Relaxed structures from a DFT study of Zr on Ru's site at the coherent twin boundary on (111) in Ru (Fm-3m)

They can include metastable forms and reference structures, such as a clean host or a free molecule. Learned potentials proposed many of the starting structures, and made any amorphous part.

A guest at one site (Ru191Zr), relaxed in r2SCAN:
192
Lattice="8.0305 -4.6364 0 0 9.2729 0 0 0 34.8831" pbc="T T T"
Ru 4.015 -2.317 0.031
Ru 6.693 -2.319 0.031
Ru 0.002 0.001 0.027
Ru 2.677 0 0.027
Ru 5.351 0.001 0.027
Ru 1.339 2.318 0.027
Ru 4.015 2.318 0.027
Ru 6.691 2.317 0.031
Ru 0.001 4.636 0.031
Ru 2.677 4.634 0.027
Ru 5.352 4.636 0.031
Ru 1.338 6.956 0.031
Ru 5.354 -3.091 2.229
Ru 8.027 -3.091 2.21
Ru 4.017 -0.776 2.21
Ru 6.688 -0.771 2.22
Ru 2.677 1.545 2.218
Ru 5.357 1.545 2.21
Ru 1.337 3.867 2.21
Ru 4.017 3.867 2.21
Ru 6.696 3.866 2.22
Ru 0 6.182 2.229
Ru 2.677 6.178 2.22
Ru 1.337 8.497 2.21
Ru 6.689 -3.861 4.38
Ru 5.354 -1.55 4.38
Ru 8.025 -1.542 4.387
Ru 1.346 0.777 4.385
Ru 4.008 0.777 4.385
Ru 6.696 0.775 4.38
Ru 2.677 3.082 4.385
Ru 5.359 3.094 4.387
Ru 1.335 5.411 4.38
Ru 4.019 5.411 4.38
Ru 0 7.723 4.38
Ru 2.677 7.721 4.387
Ru 2.677 -0.066 6.535
Ru 1.282 2.351 6.535
Ru 4.072 2.351 6.535
Ru 6.692 -2.305 6.615
Ru 0.017 0.01 6.629
Ru 5.337 0.01 6.629
Ru 8.019 -0.006 6.615
Ru 6.693 2.331 6.615
Ru 2.677 4.617 6.629
Ru 5.365 4.631 6.615
Ru 1.349 6.948 6.615
Ru 4.005 6.948 6.615
Ru 5.354 -3.091 8.762
Ru 7.989 -3.095 8.762
Ru 4.04 -0.807 8.762
Ru 6.693 -0.773 8.762
Zr 2.677 1.545 8.762
Ru 5.395 1.541 8.762
Ru 1.321 3.902 8.762
Ru 4.033 3.902 8.762
Ru 6.691 3.863 8.762
Ru 0 6.182 8.762
Ru 2.677 6.183 8.762
Ru 1.314 8.466 8.762
Ru 6.692 -2.305 10.908
Ru 0.017 0.01 10.894
Ru 5.337 0.01 10.894
Ru 8.019 -0.006 10.908
Ru 6.693 2.331 10.908
Ru 2.677 4.617 10.894
Ru 5.365 4.631 10.908
Ru 1.349 6.948 10.908
Ru 4.005 6.948 10.908
Ru 2.677 -0.066 10.988
Ru 1.282 2.351 10.988
Ru 4.072 2.351 10.988
Ru 6.689 -3.861 13.143
Ru 5.354 -1.55 13.143
Ru 8.025 -1.542 13.136
Ru 1.346 0.777 13.138
Ru 4.008 0.777 13.138
Ru 6.696 0.775 13.143
Ru 2.677 3.082 13.138
Ru 5.359 3.094 13.136
Ru 1.335 5.411 13.143
Ru 4.019 5.411 13.143
Ru 0 7.723 13.143
Ru 2.677 7.721 13.136
Ru 5.354 -3.091 15.294
Ru 8.027 -3.091 15.313
Ru 4.017 -0.776 15.313
Ru 6.688 -0.771 15.303
Ru 2.677 1.545 15.306
Ru 5.357 1.545 15.313
Ru 1.337 3.867 15.313
Ru 4.017 3.867 15.313
Ru 6.696 3.866 15.303
Ru 0 6.182 15.294
Ru 2.677 6.178 15.303
Ru 1.337 8.497 15.313
Ru 4.015 -2.317 17.492
Ru 6.693 -2.319 17.492
Ru 0.002 0.001 17.496
Ru 2.677 0 17.496
Ru 5.351 0.001 17.496
Ru 1.339 2.318 17.496
Ru 4.015 2.318 17.496
Ru 6.691 2.317 17.492
Ru 0.001 4.636 17.492
Ru 2.677 4.634 17.496
Ru 5.352 4.636 17.492
Ru 1.338 6.956 17.492
Ru 6.691 -3.863 19.683
Ru 5.354 -1.546 19.683
Ru 8.029 -1.545 19.681
Ru 1.337 0.772 19.68
Ru 4.016 0.772 19.68
Ru 6.693 0.773 19.683
Ru 2.677 3.092 19.68
Ru 5.355 3.092 19.681
Ru 1.338 5.41 19.683
Ru 4.016 5.41 19.683
Ru 0 7.727 19.683
Ru 2.677 7.726 19.681
Ru 5.354 -3.091 21.845
Ru 1.339 -0.772 21.845
Ru 4.015 -0.772 21.845
Ru 6.692 -0.772 21.845
Ru 0.001 1.546 21.845
Ru 5.353 1.546 21.845
Ru 1.338 3.863 21.845
Ru 4.015 3.863 21.845
Ru 6.693 3.864 21.845
Ru 0 6.182 21.845
Ru 2.677 6.181 21.845
Ru 2.677 1.545 21.851
Ru 4.016 -2.319 24.069
Ru 6.692 -2.318 24.069
Ru 0 0 24.069
Ru 2.677 0 24.067
Ru 5.354 0 24.069
Ru 1.339 2.318 24.067
Ru 4.015 2.318 24.067
Ru 6.693 2.318 24.069
Ru 0 4.637 24.069
Ru 2.677 4.637 24.069
Ru 5.354 4.637 24.069
Ru 1.338 6.954 24.069
Ru 6.693 -3.864 26.203
Ru 2.677 -1.545 26.203
Ru 5.354 -1.545 26.203
Ru 1.339 0.773 26.203
Ru 4.015 0.773 26.203
Ru 6.692 0.773 26.203
Ru 0 3.091 26.203
Ru 2.677 3.091 26.203
Ru 5.354 3.091 26.203
Ru 1.339 5.409 26.203
Ru 4.015 5.409 26.203
Ru 0 7.728 26.203
Ru 4.016 -2.319 28.338
Ru 6.692 -2.318 28.338
Ru 0 0 28.338
Ru 2.677 0 28.339
Ru 5.354 0 28.338
Ru 1.339 2.318 28.339
Ru 4.015 2.318 28.339
Ru 6.693 2.318 28.338
Ru 0 4.637 28.338
Ru 2.677 4.637 28.338
Ru 5.354 4.637 28.338
Ru 1.338 6.954 28.338
Ru 5.354 -3.091 30.561
Ru 1.339 -0.772 30.561
Ru 4.015 -0.772 30.561
Ru 6.692 -0.772 30.561
Ru 0.001 1.546 30.561
Ru 2.677 1.545 30.555
Ru 5.353 1.546 30.561
Ru 1.338 3.863 30.561
Ru 4.015 3.863 30.561
Ru 6.693 3.864 30.561
Ru 0 6.182 30.561
Ru 2.677 6.181 30.561
Ru 6.691 -3.863 32.723
Ru 5.354 -1.546 32.723
Ru 8.029 -1.545 32.725
Ru 1.337 0.772 32.726
Ru 4.016 0.772 32.726
Ru 6.693 0.773 32.723
Ru 2.677 3.092 32.726
Ru 5.355 3.092 32.725
Ru 1.338 5.41 32.723
Ru 4.016 5.41 32.723
Ru 0 7.727 32.723
Ru 2.677 7.726 32.725

A guest at one site (Ru191Zr), relaxed in r2SCAN:
192
Lattice="8.0305 -4.6364 0 0 9.2729 0 0 0 34.8831" pbc="T T T"
Ru 4.013 -2.317 0.032
Ru 6.691 -2.315 0.019
Ru 0 0 0.026
Ru 2.68 -0.001 0.019
Ru 5.354 0 0.041
Ru 1.34 2.322 0.019
Ru 4.018 2.32 0.032
Ru 6.69 2.316 0.019
Ru 0 4.634 0.032
Ru 2.677 4.636 0.041
Ru 5.35 4.636 0.019
Ru 1.341 6.952 0.019
Ru 5.338 -3.082 2.208
Ru 1.335 -0.771 2.212
Ru 4.015 -0.767 2.218
Ru 6.687 -0.775 2.218
Ru 0 1.542 2.212
Ru 5.358 1.543 2.218
Ru 2.692 1.554 2.208
Ru 1.343 3.861 2.218
Ru 4.015 3.869 2.218
Ru 6.695 3.865 2.212
Ru 0 6.164 2.208
Ru 2.672 6.179 2.218
Ru 6.644 -3.836 4.315
Ru 1.387 0.801 4.315
Ru 0 7.672 4.315
Ru 5.349 -1.558 4.391
Ru 2.649 -1.529 4.416
Ru 4.007 0.783 4.391
Ru 6.705 0.775 4.391
Ru 0 3.059 4.416
Ru 2.681 3.078 4.391
Ru 5.381 3.107 4.416
Ru 1.325 5.412 4.391
Ru 4.024 5.419 4.391
Ru 4.013 -2.317 6.638
Ru 6.655 -2.247 6.623
Zr 0 0 6.563
Ru 2.757 -0.003 6.623
Ru 5.354 0 6.627
Ru 4.017 2.319 6.638
Ru 6.649 2.251 6.623
Ru 1.375 2.389 6.623
Ru 0 4.634 6.638
Ru 2.677 4.636 6.627
Ru 5.274 4.633 6.623
Ru 1.382 6.887 6.623
Ru 5.369 -3.1 8.761
Ru 1.357 -0.783 8.811
Ru 4.017 -0.775 8.778
Ru 6.693 -0.77 8.778
Ru 2.662 1.537 8.761
Ru 5.351 1.545 8.778
Ru 0 1.567 8.811
Ru 1.337 3.866 8.778
Ru 4.014 3.861 8.778
Ru 6.674 3.853 8.811
Ru 0 6.199 8.761
Ru 2.68 6.181 8.778
Ru 4.017 -2.319 10.905
Ru 6.694 -2.305 10.934
Ru 0 0 10.895
Ru 2.687 -0.008 10.934
Ru 5.354 0 10.91
Ru 1.337 2.331 10.934
Ru 4.013 2.317 10.905
Ru 6.68 2.313 10.934
Ru 0 4.639 10.905
Ru 2.677 4.636 10.91
Ru 5.343 4.628 10.934
Ru 1.35 6.95 10.934
Ru 6.69 -3.862 13.144
Ru 2.674 -1.544 13.134
Ru 5.355 -1.548 13.138
Ru 1.341 0.774 13.144
Ru 4.012 0.773 13.138
Ru 6.694 0.776 13.138
Ru 0 3.088 13.134
Ru 2.675 3.088 13.138
Ru 5.357 3.093 13.134
Ru 1.337 5.412 13.138
Ru 4.019 5.409 13.138
Ru 0 7.724 13.144
Ru 5.353 -3.09 15.3
Ru 1.339 -0.773 15.303
Ru 4.015 -0.771 15.307
Ru 6.691 -0.773 15.307
Ru 0 1.546 15.303
Ru 2.678 1.546 15.3
Ru 5.355 1.545 15.307
Ru 1.339 3.863 15.307
Ru 4.015 3.865 15.307
Ru 6.692 3.864 15.303
Ru 0 6.181 15.3
Ru 2.676 6.181 15.307
Ru 4.015 -2.318 17.492
Ru 6.692 -2.318 17.491
Ru 0 0 17.491
Ru 2.677 0 17.491
Ru 5.354 0 17.489
Ru 1.339 2.319 17.491
Ru 4.015 2.318 17.492
Ru 6.692 2.318 17.491
Ru 0 4.637 17.492
Ru 2.677 4.636 17.489
Ru 5.353 4.636 17.491
Ru 1.339 6.954 17.491
Ru 6.692 -3.864 19.679
Ru 2.677 -1.545 19.679
Ru 5.354 -1.546 19.68
Ru 1.338 0.773 19.679
Ru 4.015 0.773 19.68
Ru 6.692 0.773 19.68
Ru 0 3.091 19.679
Ru 2.676 3.09 19.68
Ru 5.354 3.091 19.679
Ru 1.338 5.41 19.68
Ru 4.016 5.409 19.68
Ru 0 7.728 19.679
Ru 5.354 -3.091 21.842
Ru 1.339 -0.773 21.843
Ru 4.015 -0.773 21.843
Ru 6.692 -0.773 21.843
Ru 0 1.546 21.843
Ru 2.677 1.545 21.842
Ru 5.353 1.545 21.843
Ru 1.338 3.864 21.843
Ru 4.015 3.864 21.843
Ru 6.692 3.863 21.843
Ru 0 6.182 21.842
Ru 2.677 6.182 21.843
Ru 4.015 -2.318 24.065
Ru 6.692 -2.319 24.065
Ru 0 0 24.065
Ru 2.677 0 24.065
Ru 5.354 0 24.065
Ru 1.338 2.318 24.065
Ru 4.015 2.318 24.065
Ru 6.692 2.318 24.065
Ru 0 4.637 24.065
Ru 2.677 4.636 24.065
Ru 5.354 4.637 24.065
Ru 1.338 6.955 24.065
Ru 6.692 -3.864 26.2
Ru 2.677 -1.545 26.2
Ru 5.354 -1.545 26.2
Ru 1.338 0.773 26.2
Ru 4.016 0.773 26.2
Ru 6.692 0.772 26.2
Ru 0 3.091 26.2
Ru 2.677 3.091 26.2
Ru 5.354 3.091 26.2
Ru 1.339 5.409 26.2
Ru 4.015 5.409 26.2
Ru 0 7.727 26.2
Ru 4.015 -2.318 28.335
Ru 6.692 -2.318 28.335
Ru 0 0 28.332
Ru 2.677 0 28.335
Ru 5.354 0 28.335
Ru 1.338 2.318 28.335
Ru 4.015 2.318 28.335
Ru 6.692 2.319 28.335
Ru 0 4.637 28.335
Ru 2.677 4.636 28.335
Ru 5.354 4.636 28.335
Ru 1.338 6.955 28.335
Ru 5.351 -3.09 30.559
Ru 1.338 -0.773 30.557
Ru 4.016 -0.771 30.558
Ru 6.691 -0.773 30.558
Ru 0 1.545 30.557
Ru 2.679 1.547 30.559
Ru 5.354 1.544 30.558
Ru 1.34 3.864 30.558
Ru 4.014 3.865 30.558
Ru 6.692 3.864 30.557
Ru 0 6.179 30.559
Ru 2.676 6.181 30.558
Ru 6.691 -3.863 32.72
Ru 2.674 -1.544 32.717
Ru 5.354 -1.546 32.723
Ru 1.339 0.773 32.72
Ru 4.015 0.772 32.723
Ru 6.692 0.773 32.723
Ru 0 3.088 32.717
Ru 2.676 3.091 32.723
Ru 5.356 3.092 32.717
Ru 1.338 5.41 32.723
Ru 4.016 5.409 32.723
Ru 0 7.726 32.72

A guest at one site (Ru191Zr), relaxed in r2SCAN:
192
Lattice="8.0305 -4.6364 0 0 9.2729 0 0 0 34.8831" pbc="T T T"
Ru 6.681 -2.312 0.023
Ru 0.006 0.003 0.024
Ru 2.671 0.003 0.024
Ru 5.358 0.005 0.022
Ru 8.024 0.001 0.022
Ru 1.338 2.311 0.024
Ru 4.027 2.325 0.023
Ru 6.694 2.312 0.022
Ru 2.683 4.638 0.022
Ru 5.349 4.642 0.022
Ru 1.338 6.941 0.023
Ru 4.013 6.948 0.022
Ru 7.985 -3.064 2.145
Ru 2.723 1.572 2.145
Ru 1.338 8.447 2.145
Ru 5.36 -3.079 2.221
Ru 6.685 -0.784 2.221
Ru 5.348 1.558 2.221
Ru 4.023 3.852 2.221
Ru 0.014 6.181 2.221
Ru 2.663 6.181 2.221
Ru 3.987 -0.756 2.252
Ru 1.338 3.831 2.252
Ru 6.721 3.88 2.252
Ru 5.355 -1.546 4.396
Ru 7.992 -1.48 4.403
Zr 1.338 0.773 4.403
Ru 4.091 0.773 4.403
Ru 6.692 0.773 4.39
Ru 7.993 3.025 4.403
Ru 5.352 3.09 4.396
Ru 2.715 3.156 4.403
Ru 1.338 5.411 4.396
Ru 4.015 5.409 4.39
Ru 6.616 5.41 4.403
Ru 2.714 7.662 4.403
Ru 4.018 -2.296 6.636
Ru 6.719 -2.334 6.618
Ru 5.336 -0.014 6.636
Ru 3.989 2.303 6.618
Ru 6.689 2.341 6.636
Ru 0.021 4.628 6.636
Ru 2.656 4.628 6.636
Ru 5.372 4.623 6.636
Ru 1.338 6.986 6.618
Ru 2.725 -0.028 6.701
Ru 1.338 2.374 6.701
Ru 7.982 4.609 6.701
Ru 5.356 -3.092 8.774
Ru 8.026 -3.088 8.785
Ru 4.024 -0.778 8.786
Ru 6.694 -0.774 8.774
Ru 2.681 1.548 8.785
Ru 5.352 1.544 8.774
Ru 1.338 3.874 8.786
Ru 4.013 3.862 8.774
Ru 6.683 3.858 8.786
Ru 0 6.184 8.774
Ru 2.677 6.184 8.774
Ru 1.338 8.495 8.785
Ru 6.693 -2.319 10.905
Ru 0.003 0.002 10.926
Ru 2.673 0.002 10.926
Ru 5.357 0.005 10.912
Ru 8.024 0.001 10.912
Ru 1.338 2.314 10.926
Ru 4.015 2.318 10.905
Ru 6.694 2.313 10.912
Ru 2.683 4.637 10.912
Ru 5.35 4.641 10.912
Ru 4.013 6.949 10.912
Ru 1.338 6.955 10.905
Ru 2.679 -1.546 13.137
Ru 5.351 -1.544 13.138
Ru 1.338 0.773 13.135
Ru 4.017 0.771 13.137
Ru 6.692 0.773 13.139
Ru 0.001 3.093 13.137
Ru 2.676 3.093 13.137
Ru 5.356 3.092 13.138
Ru 8.028 3.09 13.137
Ru 1.338 5.407 13.138
Ru 4.015 5.409 13.139
Ru 6.69 5.407 13.137
Ru 5.354 -3.09 15.301
Ru 8.029 -3.09 15.302
Ru 4.015 -0.773 15.297
Ru 6.692 -0.773 15.301
Ru 2.679 1.546 15.302
Ru 5.353 1.546 15.301
Ru 1.338 3.864 15.297
Ru 4.016 3.863 15.301
Ru 6.692 3.864 15.297
Ru 0.001 6.182 15.301
Ru 2.676 6.182 15.301
Ru 1.338 8.498 15.302
Ru 4.015 -2.318 17.489
Ru 6.692 -2.318 17.488
Ru 0.001 0 17.488
Ru 2.676 0 17.488
Ru 5.354 0 17.489
Ru 1.338 2.317 17.488
Ru 4.015 2.318 17.488
Ru 6.692 2.318 17.489
Ru 0 4.636 17.489
Ru 2.677 4.636 17.489
Ru 5.354 4.637 17.489
Ru 1.338 6.955 17.488
Ru 6.692 -3.864 19.676
Ru 2.677 -1.546 19.676
Ru 5.353 -1.545 19.677
Ru 1.338 0.773 19.677
Ru 4.016 0.773 19.676
Ru 6.692 0.773 19.676
Ru 0 3.091 19.676
Ru 2.677 3.091 19.676
Ru 5.354 3.091 19.677
Ru 1.338 5.409 19.677
Ru 4.015 5.409 19.676
Ru 0 7.727 19.676
Ru 5.354 -3.091 21.84
Ru 1.338 -0.772 21.839
Ru 4.015 -0.773 21.839
Ru 6.692 -0.773 21.84
Ru 0.001 1.545 21.839
Ru 2.676 1.545 21.839
Ru 5.353 1.545 21.84
Ru 1.338 3.864 21.839
Ru 4.015 3.863 21.84
Ru 6.692 3.864 21.839
Ru 0 6.182 21.84
Ru 2.677 6.182 21.84
Ru 4.015 -2.318 24.062
Ru 6.692 -2.318 24.062
Ru 0 0 24.062
Ru 2.677 0 24.062
Ru 5.354 0 24.062
Ru 1.338 2.318 24.062
Ru 4.016 2.319 24.062
Ru 6.692 2.318 24.062
Ru 0 4.636 24.062
Ru 2.677 4.636 24.062
Ru 5.354 4.637 24.062
Ru 1.338 6.954 24.062
Ru 6.692 -3.864 26.197
Ru 2.677 -1.545 26.197
Ru 5.354 -1.546 26.197
Ru 1.338 0.773 26.195
Ru 4.015 0.773 26.197
Ru 6.692 0.773 26.196
Ru 0 3.091 26.197
Ru 2.677 3.091 26.197
Ru 5.354 3.091 26.197
Ru 1.338 5.409 26.197
Ru 4.015 5.409 26.196
Ru 0 7.727 26.197
Ru 6.69 -2.317 28.334
Ru 2.678 -0.001 28.332
Ru 5.354 0.001 28.331
Ru 8.03 0 28.331
Ru 1.338 2.32 28.332
Ru 4.017 2.319 28.334
Ru 6.692 2.317 28.331
Ru 2.678 4.637 28.331
Ru 5.353 4.637 28.331
Ru 8.029 4.636 28.332
Ru 1.338 6.952 28.334
Ru 4.015 6.954 28.331
Ru 5.354 -3.092 30.555
Ru 1.338 -0.773 30.552
Ru 4.013 -0.772 30.552
Ru 6.693 -0.773 30.555
Ru 0 1.546 30.552
Ru 2.677 1.546 30.552
Ru 5.353 1.545 30.555
Ru 1.338 3.861 30.552
Ru 4.014 3.864 30.555
Ru 6.694 3.865 30.552
Ru -0.001 6.183 30.555
Ru 2.677 6.183 30.555
Ru 2.68 -1.547 32.711
Ru 5.35 -1.544 32.723
Ru 1.338 0.773 32.717
Ru 4.018 0.771 32.711
Ru 6.692 0.773 32.733
Ru 0 3.094 32.711
Ru 2.677 3.094 32.711
Ru 5.357 3.093 32.723
Ru 8.028 3.089 32.711
Ru 1.338 5.405 32.723
Ru 4.015 5.409 32.733
Ru 6.689 5.407 32.711

A guest at one site (Ru191Zr), relaxed in r2SCAN:
192
Lattice="8.0305 -4.6364 0 0 9.2729 0 0 0 34.8831" pbc="T T T"
Ru 6.701 -2.307 0.031
Ru 8.025 -0.013 0.031
Ru 6.683 2.329 0.031
Ru 5.359 4.623 0.031
Ru 1.352 6.957 0.031
Ru 4.001 6.957 0.031
Ru 0.027 0.015 0.053
Ru 5.327 0.015 0.053
Ru 2.677 4.606 0.053
Ru 5.354 -3.091 2.231
Ru 7.953 -3.09 2.232
Ru 4.053 -0.84 2.232
Ru 6.691 -0.772 2.233
Zr 2.677 1.545 2.233
Ru 5.431 1.547 2.232
Ru 1.299 3.93 2.232
Ru 4.055 3.93 2.232
Ru 6.693 3.864 2.233
Ru 0 6.182 2.231
Ru 2.677 6.181 2.233
Ru 1.301 8.433 2.232
Ru 2.677 -1.513 4.378
Ru 5.362 -1.533 4.408
Ru 6.686 0.76 4.408
Ru 0.028 3.075 4.378
Ru 5.326 3.075 4.378
Ru 8.022 3.103 4.408
Ru 1.353 5.41 4.408
Ru 4.001 5.41 4.408
Ru 6.698 5.396 4.408
Ru 1.291 0.745 4.488
Ru 4.063 0.745 4.488
Ru 2.677 3.146 4.488
Ru 4.025 -2.32 6.643
Ru 6.685 -2.326 6.643
Ru 2.677 0.01 6.638
Ru 5.365 -0.006 6.641
Ru 1.347 2.313 6.638
Ru 4.007 2.313 6.638
Ru 6.699 2.311 6.643
Ru 0.003 4.646 6.643
Ru 2.677 4.649 6.641
Ru 5.35 4.646 6.643
Ru 8.019 4.63 6.641
Ru 1.328 6.953 6.643
Ru 5.354 -3.091 8.768
Ru 8.029 -3.091 8.781
Ru 4.016 -0.774 8.781
Ru 6.696 -0.775 8.774
Ru 2.677 1.545 8.778
Ru 5.355 1.546 8.781
Ru 1.338 3.865 8.781
Ru 4.016 3.865 8.781
Ru 6.688 3.862 8.774
Ru 0 6.182 8.768
Ru 2.677 6.186 8.774
Ru 1.338 8.499 8.781
Ru 4.016 -2.316 10.915
Ru 6.693 -2.32 10.915
Ru 2.677 -0.002 10.912
Ru 5.356 -0.001 10.907
Ru 1.337 2.319 10.912
Ru 4.017 2.319 10.912
Ru 6.691 2.316 10.915
Ru 0.002 4.636 10.915
Ru 2.677 4.639 10.907
Ru 5.352 4.636 10.915
Ru 8.028 4.635 10.907
Ru 1.338 6.957 10.915
Ru 6.691 -3.863 13.134
Ru 2.677 -1.546 13.132
Ru 5.353 -1.547 13.134
Ru 1.339 0.773 13.134
Ru 4.015 0.773 13.134
Ru 6.693 0.774 13.134
Ru 0 3.091 13.132
Ru 2.677 3.09 13.134
Ru 5.354 3.091 13.132
Ru 1.337 5.409 13.134
Ru 4.016 5.409 13.134
Ru 0 7.726 13.134
Ru 5.354 -3.091 15.296
Ru 1.338 -0.772 15.298
Ru 4.016 -0.772 15.298
Ru 6.692 -0.772 15.299
Ru 0 1.544 15.298
Ru 2.677 1.545 15.295
Ru 5.354 1.544 15.298
Ru 1.339 3.864 15.298
Ru 4.014 3.864 15.298
Ru 6.693 3.864 15.299
Ru 0 6.182 15.296
Ru 2.677 6.181 15.299
Ru 4.015 -2.318 17.486
Ru 6.693 -2.318 17.486
Ru 0 0 17.485
Ru 2.677 0 17.485
Ru 5.354 0 17.485
Ru 1.338 2.318 17.485
Ru 4.015 2.318 17.485
Ru 6.692 2.318 17.486
Ru 0 4.636 17.486
Ru 2.677 4.636 17.485
Ru 5.354 4.636 17.486
Ru 1.339 6.955 17.486
Ru 6.692 -3.864 19.673
Ru 2.677 -1.546 19.673
Ru 5.354 -1.545 19.673
Ru 1.339 0.773 19.674
Ru 4.015 0.773 19.674
Ru 6.692 0.772 19.673
Ru 0 3.091 19.673
Ru 2.677 3.091 19.674
Ru 5.354 3.091 19.673
Ru 1.339 5.409 19.673
Ru 4.015 5.409 19.673
Ru 0 7.727 19.673
Ru 5.354 -3.091 21.837
Ru 1.339 -0.773 21.837
Ru 4.015 -0.773 21.837
Ru 6.692 -0.773 21.836
Ru 0 1.546 21.837
Ru 2.677 1.545 21.837
Ru 5.354 1.546 21.837
Ru 1.338 3.864 21.837
Ru 4.015 3.864 21.837
Ru 6.692 3.864 21.836
Ru 0 6.182 21.837
Ru 2.677 6.182 21.836
Ru 4.015 -2.318 24.059
Ru 6.692 -2.318 24.059
Ru 0 0 24.058
Ru 2.677 -0.001 24.06
Ru 5.353 0 24.058
Ru 1.338 2.319 24.06
Ru 4.016 2.319 24.06
Ru 6.692 2.318 24.059
Ru 0 4.636 24.059
Ru 2.677 4.636 24.058
Ru 5.354 4.636 24.059
Ru 1.339 6.955 24.059
Ru 6.692 -3.863 26.194
Ru 5.353 -1.546 26.194
Ru 8.029 -1.545 26.195
Ru 1.338 0.773 26.194
Ru 4.015 0.773 26.194
Ru 6.692 0.773 26.194
Ru 2.677 3.091 26.194
Ru 5.355 3.092 26.195
Ru 1.338 5.409 26.194
Ru 4.016 5.409 26.194
Ru 0 7.727 26.194
Ru 2.677 7.726 26.195
Ru 4.015 -2.316 28.33
Ru 6.694 -2.319 28.33
Ru 0.003 0.001 28.326
Ru 2.677 -0.001 28.328
Ru 5.351 0.001 28.326
Ru 1.337 2.319 28.328
Ru 4.017 2.319 28.328
Ru 6.69 2.318 28.33
Ru 0.001 4.635 28.33
Ru 2.677 4.633 28.326
Ru 5.352 4.635 28.33
Ru 1.339 6.957 28.33
Ru 8.028 -3.092 30.544
Ru 4.018 -0.774 30.544
Ru 2.677 1.545 30.549
Ru 5.356 1.544 30.544
Ru 1.338 3.867 30.544
Ru 4.015 3.867 30.544
Ru 1.336 8.498 30.544
Ru 5.354 -3.091 30.566
Ru 6.688 -0.771 30.557
Ru 6.696 3.866 30.557
Ru 0 6.182 30.566
Ru 2.677 6.178 30.557
Ru 6.689 -3.858 32.717
Ru 5.35 -1.551 32.717
Ru 8.02 -1.539 32.714
Ru 1.344 0.776 32.715
Ru 4.01 0.776 32.715
Ru 6.695 0.778 32.717
Ru 2.677 3.084 32.715
Ru 5.365 3.097 32.714
Ru 1.332 5.409 32.717
Ru 4.022 5.409 32.717
Ru 0.003 7.722 32.717
Ru 2.677 7.715 32.714
Ru 2.677 -0.053 34.842
Ru 1.293 2.345 34.842
Ru 4.061 2.345 34.842
